Relaxed point defects in S8O (Pca21)

Each is one defect in a periodic cell, named by the atoms that it adds and removes. Nearby atoms may have rearranged, and its site needn't be the most stable one. Unless it was free, the lattice is the bulk crystal's, which may come from another functional.

One interstitial Li atom (LiO8S64, charge +1), loosely relaxed in r2SCAN+rVV10:
73
Lattice="0 8.0104 -7.9094 0 -8.0104 -7.9094 -13.1763 0 0" pbc="T T T"
S -4.754 0.109 -14.781
S -11.3 -0.105 -14.655
O -9.014 -1.478 -13.375
O -2.362 1.518 -13.301
S -5.359 -2.583 -12.791
S -11.915 2.629 -12.631
S -9.688 -1.472 -12.055
S -3.096 1.484 -11.997
S -12.799 -3.731 -11.938
S -6.864 0.226 -11.894
S -6.204 3.751 -11.941
S -0.267 -0.188 -11.832
S -5.378 -1.123 -11.357
S -11.969 1.138 -11.208
S -2.732 -4.556 -11.118
S -9.278 -3.456 -11.144
S -2.718 3.47 -11.097
S -9.288 4.587 -11.093
S -8.484 -0.109 -10.786
S -1.915 0.103 -10.745
O -10.815 -1.509 -9.395
O -4.158 1.532 -9.441
O -10.85 6.537 -9.357
S -7.85 -5.376 -8.815
S -1.243 -2.602 -8.804
S -7.839 2.613 -8.803
S -1.242 5.384 -8.781
S -11.505 -4.376 -8.587
S -5.037 -3.604 -8.569
S -4.999 4.375 -8.559
S -11.566 3.657 -8.525
S -0.373 -4.333 -8.169
S -3.58 -6.531 -8.142
S -10.103 -1.467 -8.102
S -3.488 1.491 -8.117
S -10.12 6.558 -8.077
S -7.037 -3.69 -8.013
S -6.321 -0.194 -7.964
S -0.396 3.713 -7.972
S -6.996 4.282 -7.993
S -12.936 0.182 -7.867
S -6.414 7.814 -7.938
S -12.949 -7.803 -7.84
S -7.855 -6.828 -7.366
S -7.804 1.138 -7.385
S -1.21 -1.204 -7.312
S -1.258 6.828 -7.344
S -3.97 -4.555 -7.18
S -3.895 3.464 -7.172
S -10.515 -3.452 -7.131
S -10.49 4.578 -7.122
S -4.679 0.099 -6.875
S -11.285 -0.117 -6.797
Li -0.778 -5.97 -6.205
O -9.004 -1.514 -5.466
O -2.375 1.516 -5.457
S -5.386 -2.578 -4.847
S -11.968 2.596 -4.818
S -8.206 -4.355 -4.577
S -1.584 -3.655 -4.575
S -8.174 3.661 -4.632
S -1.626 4.372 -4.589
S -9.701 -1.46 -4.161
S -3.112 1.481 -4.177
S -6.178 3.748 -4.066
S -12.766 -3.676 -3.966
S -6.877 0.235 -3.991
S -0.297 -0.212 -3.936
S -5.407 -1.111 -3.418
S -11.993 1.138 -3.385
S -8.526 -0.061 -2.912
S -1.948 0.104 -2.868
O -4.265 1.529 -1.54

One interstitial Li atom (LiO8S64, charge -1), loosely relaxed in r2SCAN+rVV10:
73
Lattice="0 8.0104 -7.9094 0 -8.0104 -7.9094 -13.1763 0 0" pbc="T T T"
S -11.247 -0.163 -14.739
S -4.69 0.234 -14.597
O -8.977 -1.53 -13.365
O -2.468 1.57 -13.225
S -12.24 2.579 -12.916
S -5.367 -2.565 -12.686
S -9.719 -1.502 -12.085
S -12.754 -3.821 -11.943
S -3.167 1.509 -11.927
S -0.373 -0.226 -11.817
S -6.907 0.228 -11.844
S -6.029 3.681 -11.72
S -9.431 4.172 -11.535
S -12.076 1.178 -11.426
S -5.421 -1.099 -11.262
S -2.702 -4.529 -11.084
S -9.316 -3.469 -11.132
S -2.707 3.458 -10.929
S -8.559 -0.114 -10.78
S -1.957 0.126 -10.667
S -7.903 -6.075 -9.376
O -10.869 -1.609 -9.449
O -10.904 6.411 -9.422
O -4.172 -6.488 -9.341
O -4.222 1.516 -9.267
S -1.245 -2.627 -8.824
S -7.781 2.568 -8.785
S -11.652 -4.498 -8.654
S -1.229 5.372 -8.732
S -5.017 -3.445 -8.574
S -11.585 3.571 -8.546
S -4.988 4.383 -8.448
S -7.009 -3.534 -8.247
S -10.113 -1.635 -8.173
S -10.115 6.468 -8.184
S -3.5 -6.442 -8.016
S -0.46 -4.337 -8.036
S -3.499 1.493 -7.976
S -7.014 4.271 -7.967
S -12.904 -7.833 -7.879
S -12.871 0.146 -7.879
S -0.395 3.685 -7.941
S -6.302 -0.224 -7.786
S -6.246 7.665 -7.778
S -7.818 -7.024 -7.566
S -1.214 -1.183 -7.377
S -10.499 -3.621 -7.275
S -7.815 1.139 -7.325
S -1.201 6.838 -7.306
S -3.98 -4.406 -7.16
S -10.478 4.495 -7.17
S -3.933 3.472 -7.029
S -11.26 -0.312 -6.803
S -4.679 0.148 -6.679
Li -7.365 -2.33 -6.254
O -9.066 -1.846 -5.788
O -2.416 1.467 -5.354
S -11.957 2.499 -4.866
S -7.912 -4.584 -4.704
S -5.247 -2.616 -4.636
S -8.17 3.658 -4.592
S -1.576 4.321 -4.59
S -1.778 -3.573 -4.483
S -9.673 -1.855 -4.34
S -12.898 -3.705 -4.165
S -6.828 0.233 -3.98
S -3.102 1.476 -4.039
S -6.182 3.758 -3.975
S -0.312 -0.274 -3.901
S -11.933 1.024 -3.454
S -5.359 -1.059 -3.291
S -1.875 0.15 -2.746
S -8.44 0.262 -2.741

One interstitial Li atom (LiO8S64, atomic moments summing to 0.7 μB), loosely relaxed in r2SCAN+rVV10:
73
Lattice="0 8.0104 -7.9094 0 -8.0104 -7.9094 -13.1763 0 0" pbc="T T T"
S -11.262 -0.15 -14.793
S -4.697 0.095 -14.711
O -8.961 -1.516 -13.381
O -2.44 1.477 -13.316
S -12.087 2.522 -12.831
S -5.345 -2.586 -12.732
S -9.692 -1.501 -12.097
S -12.761 -3.798 -11.957
S -3.144 1.437 -12.016
S -0.331 -0.287 -11.854
S -6.877 0.201 -11.842
S -6.183 3.64 -11.845
S -12.027 1.085 -11.376
S -5.397 -1.147 -11.282
S -9.291 -3.488 -11.166
S -9.398 4.299 -11.216
S -2.687 -4.57 -11.109
S -2.73 3.405 -11.049
S -8.525 -0.141 -10.775
S -1.944 0.066 -10.741
O -10.878 6.412 -9.455
O -4.187 -6.492 -9.363
O -10.821 -1.576 -9.419
O -4.259 1.45 -9.351
S -7.763 -5.449 -8.894
S -1.25 -2.667 -8.79
S -7.825 2.565 -8.793
S -1.239 5.359 -8.776
S -11.607 -4.449 -8.585
S -4.915 -3.605 -8.529
S -11.587 3.581 -8.548
S -4.999 4.327 -8.533
S -6.96 -3.697 -8.156
S -10.107 6.481 -8.204
S -3.495 -6.535 -8.057
S -10.118 -1.555 -8.118
S -3.539 1.433 -8.061
S -12.914 -7.84 -7.95
S -0.426 -4.352 -7.995
S -0.405 3.685 -7.966
S -7.009 4.26 -8.002
S -12.93 0.145 -7.907
S -6.326 7.815 -7.909
S -6.349 -0.238 -7.822
S -7.771 -6.817 -7.37
S -1.231 -1.208 -7.354
S -1.208 6.836 -7.359
S -7.832 1.15 -7.323
S -10.516 -3.542 -7.185
S -10.475 4.516 -7.183
S -3.927 -4.553 -7.09
S -3.93 3.419 -7.117
S -11.295 -0.2 -6.823
S -4.696 0.081 -6.735
Li -7.377 -2.106 -6.13
O -9.012 -1.695 -5.473
O -2.431 1.465 -5.428
S -11.955 2.523 -4.864
S -5.372 -2.62 -4.684
S -8.138 -4.539 -4.618
S -1.678 -3.673 -4.551
S -8.167 3.652 -4.65
S -1.585 4.321 -4.607
S -9.804 -1.729 -4.165
S -12.832 -3.786 -4.09
S -3.113 1.454 -4.113
S -6.178 3.726 -4.057
S -0.293 -0.269 -3.953
S -6.818 0.283 -3.922
S -11.96 1.058 -3.438
S -5.386 -1.068 -3.285
S -8.494 0.189 -2.868
S -1.907 0.091 -2.845
